Relaxed point defects in GaIn4As5 (R3m)

Each is one defect in a periodic cell, named by the atoms that it adds and removes. Nearby atoms may have rearranged, and its site needn't be the most stable one. Unless it was free, the lattice is the bulk crystal's, which may come from another functional.

One interstitial In atom (As35Ga7In29, charge +1), relaxed in r2SCAN+rVV10:
71
Lattice="-8.4806 -7.3444 0 2.1201 -11.0166 0 0 -2.4481 17.3499" pbc="T T T"
Ga -6.35 -18.294 0.048
Ga -2.07 -11.072 0.039
Ga -6.362 -11.032 0.043
Ga -0.089 -7.393 0.036
In -4.25 -4.893 0.838
As -6.381 -18.377 2.483
As -4.227 -14.703 2.49
As -6.362 -11.016 2.481
As -2.141 -11.008 2.475
As -0.006 -7.351 2.475
As -4.254 -7.308 2.495
As -2.164 -3.688 2.485
In -6.368 -15.939 3.394
In -4.239 -12.247 3.403
In -0.028 -12.244 3.394
In -6.37 -8.573 3.397
In -2.117 -8.567 3.398
In 0 -4.911 3.382
In -4.247 -4.883 3.81
As -6.367 -15.907 6.016
As -4.245 -12.246 6.025
As -0.007 -12.249 6.019
As -6.372 -8.575 6.018
As -2.131 -8.572 6.018
As -0.005 -4.901 6.008
As -4.25 -4.901 6.362
In -6.359 -13.471 6.936
In -4.242 -9.8 6.929
In 0.001 -9.804 6.92
In -0.004 -2.465 6.931
In -4.314 -17.191 7.009
In -2.118 -13.396 7.025
In -2.05 -6.168 7.002
As -4.241 -9.789 9.546
As -0.016 -9.787 9.549
As -4.284 -17.161 9.614
As -6.369 -13.462 9.557
As -2.13 -13.44 9.631
As -2.114 -6.128 9.607
As -0.015 -2.448 9.552
In -6.356 -11.013 10.437
In -6.403 -18.383 10.494
In -4.254 -14.705 10.461
In -2.122 -10.994 10.498
In -4.246 -7.358 10.459
In 0.011 -7.356 10.48
In -2.115 -3.679 10.476
As -6.398 -18.373 13.113
As -4.269 -14.725 13.087
As -0.003 -14.696 13.104
As -6.348 -11.006 13.058
As -2.132 -11.021 13.119
As -4.254 -7.356 13.083
As -0.031 -7.341 13.096
In -6.403 -15.925 13.986
In -2.123 -15.935 13.97
In -4.251 -12.281 13.953
In -0.016 -12.266 14.022
In -6.372 -8.573 13.971
In -2.137 -8.581 14.001
In 0.031 -4.891 13.96
As -6.597 -15.858 16.615
As -2.096 -15.915 16.621
As -4.238 -12.44 16.593
As -2.155 -8.583 16.645
As -6.397 -8.523 16.619
As 0.202 -4.763 16.591
As -0.019 -12.255 16.656
Ga -4.482 -16.967 17.292
Ga -4.26 -10.076 17.319
Ga -1.862 -5.958 17.286

Ga in place of one As atom (As34Ga8In28, charge -1, atomic moments summing to 0.6 μB), relaxed in r2SCAN+rVV10:
70
Lattice="-8.4806 -7.3444 0 2.1201 -11.0166 0 0 -2.4481 17.3499" pbc="T T T"
Ga -4.227 -14.693 0.035
Ga -6.346 -11.025 0.034
Ga -2.095 -11.022 0.033
Ga -8.473 -7.362 0.032
Ga -4.231 -7.358 0.046
Ga 0.008 -7.358 0.032
Ga -2.118 -3.681 0.039
As -6.362 -18.378 2.473
As -4.24 -14.685 2.475
As -6.359 -11.019 2.478
As -2.103 -11.01 2.476
As -4.245 -7.348 2.493
As -0.003 -7.346 2.476
As -2.134 -3.671 2.48
In -6.354 -15.935 3.364
In 0.008 -12.251 3.414
In -4.219 -12.239 3.38
In -6.358 -8.581 3.41
In -2.114 -8.575 3.411
In -4.243 -4.904 3.407
In -0.006 -4.899 3.379
As -6.361 -15.919 5.967
As -4.26 -12.261 5.986
As 0.006 -12.246 6.038
As -6.362 -8.575 6.034
As -2.129 -8.579 6.037
As -4.252 -4.899 6.029
As -0.001 -4.915 5.986
In -4.256 -17.143 6.948
In -2.13 -13.464 6.938
In -4.242 -9.839 6.94
In 0.026 -9.792 6.937
In -2.114 -6.124 6.938
In 0.011 -2.49 6.944
In -6.368 -13.501 6.976
Ga -6.337 -13.493 9.512
As -4.243 -17.09 9.577
As -2.065 -13.461 9.564
As -4.287 -9.85 9.575
As 0.003 -9.708 9.569
As -2.189 -6.138 9.566
As 0.04 -2.433 9.577
In -2.098 -11.005 10.44
In -2.081 -3.682 10.446
In -6.369 -18.322 10.45
In -4.254 -14.585 10.473
In -4.295 -7.387 10.467
In 0.016 -7.211 10.483
In -6.391 -11.117 10.558
As -6.361 -18.34 13.09
As -4.204 -14.702 13.116
As -2.123 -11.02 13.084
As -0.027 -7.352 13.122
As -4.242 -7.348 13.101
As -2.1 -3.673 13.088
As -6.357 -10.996 13.175
In -6.35 -15.893 14.008
In -2.086 -15.92 14.021
In -4.224 -12.264 14.025
In 0.012 -12.243 13.994
In -2.129 -8.594 14.03
In -6.363 -8.543 14.039
In 0.007 -4.916 14.035
As 0.006 -12.236 16.64
As -6.363 -15.909 16.655
As -2.114 -15.908 16.661
As -4.23 -12.237 16.668
As -6.364 -8.561 16.676
As -2.13 -8.57 16.671
As -0.006 -4.899 16.67

As in place of one In atom (As81Ga16In63, charge +2), relaxed in r2SCAN+rVV10:
160
Lattice="-16.9611 0 0 -8.4806 -14.6888 0 -8.4806 4.8963 17.3499" pbc="T T T"
Ga -19.14 -11.053 0.004
Ga -14.779 -11.051 0.005
Ga -23.347 -11.035 0.049
Ga -10.574 -11.03 0.049
Ga -16.965 -7.277 0.002
Ga -8.486 -7.346 0.044
Ga -10.6 -3.671 0.046
Ga -6.362 -3.675 0.046
Ga -19.084 -3.647 0.048
Ga -14.84 -3.644 0.048
Ga -12.742 -0.019 0.049
Ga -21.22 -7.341 0.053
Ga -12.71 -7.332 0.054
Ga -16.961 -0.002 0.067
Ga -8.476 -0.018 0.056
Ga -4.213 -0.017 0.05
As -19.057 -10.998 2.447
As -14.868 -10.996 2.447
As -16.966 -7.375 2.445
As -23.33 -11.018 2.489
As -10.599 -11.016 2.489
As -21.214 -7.34 2.493
As -12.718 -7.334 2.493
As -8.486 -7.343 2.485
As -19.085 -3.667 2.488
As -14.842 -3.664 2.488
As -10.602 -3.667 2.486
As -6.363 -3.671 2.486
As -16.962 0.002 2.515
As -12.724 0 2.489
As -8.478 -0.004 2.494
As -4.236 -0.003 2.49
In -25.446 -12.238 3.424
In -21.194 -12.232 3.369
In -16.962 -12.246 3.39
In -12.733 -12.235 3.368
In -23.335 -8.572 3.397
In -19.095 -8.561 3.39
In -14.836 -8.559 3.389
In -10.599 -8.57 3.397
In -21.205 -4.888 3.397
In -16.963 -4.907 3.367
In -12.722 -4.883 3.399
In -8.484 -4.895 3.387
In -19.083 -1.226 3.424
In -14.84 -1.222 3.422
In -10.606 -1.224 3.397
In -6.354 -1.228 3.399
As -21.199 -12.236 6
As -16.963 -12.238 6.012
As -12.73 -12.24 5.999
As -23.326 -8.575 6.024
As -19.081 -8.568 6.012
As -14.843 -8.569 6.011
As -10.602 -8.574 6.025
As -21.199 -4.894 6.024
As -16.96 -4.903 5.997
As -12.724 -4.891 6.026
As -8.482 -4.898 6.015
As -10.608 -1.222 6.024
As -6.357 -1.225 6.025
As -25.447 -12.228 6.054
As -19.094 -1.233 6.054
As -14.831 -1.229 6.052
In -21.2 -9.794 6.924
In -16.962 -9.792 6.927
In -12.726 -9.798 6.923
In -23.322 -6.123 6.907
In -19.077 -6.12 6.924
In -14.845 -6.122 6.924
In -10.603 -6.123 6.911
In -16.961 -2.459 6.936
In -8.484 -2.448 6.909
In -19.094 1.225 6.937
In -14.837 1.23 6.935
In -10.604 1.229 6.923
In -6.364 1.225 6.925
In -25.446 -9.776 6.969
In -21.219 -2.459 6.968
In -12.708 -2.456 6.967
As -23.301 -6.134 9.548
As -8.485 -2.428 9.548
As -25.445 -9.767 9.62
As -21.2 -9.796 9.553
As -16.963 -9.793 9.554
As -12.726 -9.806 9.553
As -19.069 -6.116 9.554
As -14.846 -6.12 9.553
As -10.621 -6.134 9.551
As -21.225 -2.462 9.618
As -16.96 -2.452 9.569
As -12.703 -2.459 9.617
As -19.092 1.223 9.569
As -14.843 1.231 9.568
As -10.613 1.232 9.552
As -6.364 1.227 9.553
In -23.373 -3.702 10.45
In -27.573 -11.018 10.483
In -23.314 -11.01 10.482
In -19.079 -11.013 10.474
In -14.85 -11.018 10.474
In -21.176 -7.353 10.459
In -16.958 -7.351 10.475
In -12.742 -7.364 10.458
In -25.441 -7.289 10.455
In -19.08 -3.679 10.482
In -14.844 -3.684 10.484
In -10.559 -3.701 10.453
In -21.217 0.004 10.482
In -16.966 0 10.474
In -12.722 0.007 10.479
In -8.491 0.023 10.459
As -23.34 -10.985 13.11
As -29.698 -7.365 13.087
As -21.176 -7.346 13.089
As -16.956 -7.339 13.1
As -19.112 -3.665 13.11
As -14.809 -3.672 13.111
As -25.461 0.022 13.089
As -21.23 -0.032 13.108
As -16.969 0.003 13.102
As -12.722 -0.022 13.107
As -23.325 3.665 13.099
As -19.07 3.693 13.11
As -10.608 3.676 13.1
As -25.437 -7.222 13.168
As -27.466 -3.736 13.163
As -23.431 -3.732 13.164
In -19.058 -8.574 14.037
In -14.859 -8.587 14.036
As -25.446 -4.898 14.022
In -16.961 -4.896 14.026
In -19.089 -1.216 14.034
In -14.855 -1.226 14.034
In -21.209 2.444 14.026
In -16.962 2.449 14.035
In -12.721 2.453 14.029
In -8.49 2.468 14.036
In -27.603 -8.553 14.066
In -23.264 -8.542 14.065
In -12.729 -4.958 14.064
In -21.195 -4.937 14.065
In -23.382 -1.194 14.06
In -10.58 -1.199 14.061
As -25.443 -4.896 16.556
As -31.81 -8.577 16.672
As -27.57 -8.594 16.685
As -23.31 -8.591 16.684
As -19.075 -8.573 16.672
As -29.71 -4.897 16.683
As -21.179 -4.889 16.684
As -16.963 -4.891 16.662
As -27.585 -1.206 16.682
As -23.315 -1.202 16.681
As -19.085 -1.219 16.668
As -14.851 -1.225 16.668
As -21.199 2.444 16.662
As -16.962 2.445 16.668
As -12.73 2.444 16.665
As -25.446 2.456 16.672

Ga in place of one As atom (As79Ga17In64, charge -2), relaxed in r2SCAN+rVV10:
160
Lattice="-16.9611 0 0 -8.4806 -14.6888 0 -8.4806 4.8963 17.3499" pbc="T T T"
Ga -23.324 -11.027 0.04
Ga -19.085 -11.025 0.03
Ga -14.837 -11.024 0.03
Ga -10.601 -11.027 0.038
Ga -21.209 -7.35 0.024
Ga -16.962 -7.346 0.031
Ga -12.717 -7.345 0.024
Ga -19.079 -3.677 0.04
Ga -14.845 -3.674 0.039
Ga -16.962 -0.007 0.037
Ga -12.724 -0.004 0.041
Ga -8.478 -0.013 0.022
Ga -4.235 -0.006 0.039
Ga -8.482 -7.344 0.055
Ga -10.597 -3.678 0.052
Ga -6.365 -3.681 0.053
As -23.319 -11.019 2.487
As -19.08 -11.014 2.472
As -14.846 -11.015 2.472
As -10.609 -11.02 2.486
As -21.21 -7.342 2.463
As -16.961 -7.348 2.474
As -12.715 -7.339 2.463
As -8.483 -7.34 2.498
As -19.079 -3.678 2.488
As -14.843 -3.675 2.487
As -10.595 -3.674 2.495
As -6.363 -3.677 2.496
As -16.963 -0.001 2.486
As -12.72 0.005 2.489
As -8.481 -0.012 2.461
As -4.244 0.002 2.487
In -16.964 -12.258 3.385
In -25.445 -12.24 3.397
In -21.195 -12.235 3.409
In -12.733 -12.239 3.409
In -23.32 -8.568 3.4
In -19.095 -8.561 3.391
In -14.829 -8.563 3.39
In -10.607 -8.569 3.399
In -21.201 -4.904 3.403
In -16.96 -4.906 3.41
In -12.72 -4.9 3.4
In -8.481 -4.897 3.419
In -19.085 -1.228 3.398
In -14.84 -1.225 3.398
In -10.598 -1.222 3.401
In -6.366 -1.224 3.402
As -25.446 -12.245 6.024
As -21.194 -12.233 6.032
As -16.967 -12.224 5.985
As -12.738 -12.241 6.032
As -23.314 -8.573 6.022
As -19.058 -8.583 5.991
As -14.858 -8.584 5.99
As -10.609 -8.577 6.021
As -21.189 -4.905 6.026
As -16.958 -4.912 6.033
As -12.725 -4.903 6.023
As -8.48 -4.899 6.04
As -19.081 -1.228 6.025
As -14.843 -1.224 6.025
As -10.603 -1.217 6.024
As -6.362 -1.219 6.026
In -25.442 -9.791 6.934
In -23.315 -6.125 6.943
In -10.605 -6.129 6.942
In -21.208 -2.455 6.938
In -16.961 -2.462 6.941
In -12.718 -2.454 6.935
In -8.484 -2.445 6.943
In -19.096 1.225 6.94
In -14.835 1.229 6.939
In -21.176 -9.774 6.953
In -16.958 -9.803 7.045
In -12.746 -9.783 6.953
In -19.079 -6.156 6.959
In -14.836 -6.155 6.953
In -10.579 1.236 6.954
In -6.397 1.233 6.959
As -25.441 -9.794 9.559
As -21.217 -9.814 9.575
Ga -16.967 -9.796 9.571
As -12.701 -9.824 9.574
As -23.306 -6.124 9.57
As -19.048 -6.107 9.58
As -14.847 -6.103 9.575
As -10.602 -6.13 9.569
As -16.96 -2.451 9.568
As -12.722 -2.453 9.56
As -21.202 -2.448 9.562
As -8.484 -2.442 9.569
As -19.09 1.217 9.567
As -14.847 1.225 9.566
As -10.637 1.225 9.576
As -6.351 1.235 9.58
In -19.003 -10.969 10.439
In -14.924 -10.958 10.447
In -27.551 -11.017 10.475
In -23.325 -11.007 10.473
In -21.164 -7.356 10.453
In -16.943 -7.449 10.458
In -12.74 -7.37 10.451
In -25.433 -7.345 10.47
In -23.324 -3.672 10.469
In -19.092 -3.677 10.471
In -14.832 -3.68 10.476
In -10.602 -3.68 10.47
In -21.225 -0.006 10.47
In -16.966 -0.002 10.469
In -12.726 -0.013 10.473
In -8.494 0.027 10.451
As -29.695 -7.359 13.091
As -25.441 -7.35 13.102
As -21.187 -7.35 13.092
As -16.959 -7.307 13.113
As -27.569 -3.676 13.102
As -23.322 -3.67 13.102
As -19.076 -3.666 13.107
As -14.849 -3.672 13.109
As -25.45 0.01 13.092
As -21.201 0.004 13.106
As -16.965 -0.001 13.099
As -12.733 0.001 13.108
As -23.298 3.651 13.107
As -19.082 3.661 13.109
As -14.842 3.666 13.108
As -10.633 3.653 13.1
In -27.572 -8.573 14.011
In -23.308 -8.569 14.01
In -19.056 -8.587 14.002
In -14.868 -8.588 14.008
In -25.444 -4.899 14.014
In -21.197 -4.903 14.009
In -12.73 -4.914 14.009
In -23.333 -1.214 14.009
In -19.086 -1.222 14.024
In -14.847 -1.227 14.024
In -10.603 -1.22 14.01
In -21.207 2.448 14.047
In -16.961 2.445 14.023
In -12.72 2.448 14.046
In -8.487 2.473 14.004
In -16.965 -4.897 14.053
As -31.805 -8.574 16.659
As -27.565 -8.577 16.655
As -23.32 -8.576 16.655
As -19.083 -8.574 16.654
As -29.689 -4.904 16.654
As -25.445 -4.901 16.657
As -21.201 -4.899 16.653
As -16.966 -4.888 16.692
As -27.568 -1.227 16.655
As -23.325 -1.224 16.654
As -19.077 -1.222 16.665
As -14.852 -1.226 16.665
As -25.446 2.443 16.654
As -21.196 2.44 16.686
As -16.963 2.435 16.664
As -12.732 2.437 16.685
